Relaxed crystal structures

InIBr (C2), relaxed in r2SCAN+rVV10:
{"group": "C2", "cell": {"a": 10.109, "b": 8.607, "c": 7.113, "beta": 129.55}, "sites": [["In", "2a", 0, 0, 0], ["In", "2a", 0, 0.494, 0], ["I", "4c", 0.1855, 0.3218, 0.4153], ["Br", "4c", 0.1878, 0.6728, 0.9735]]}
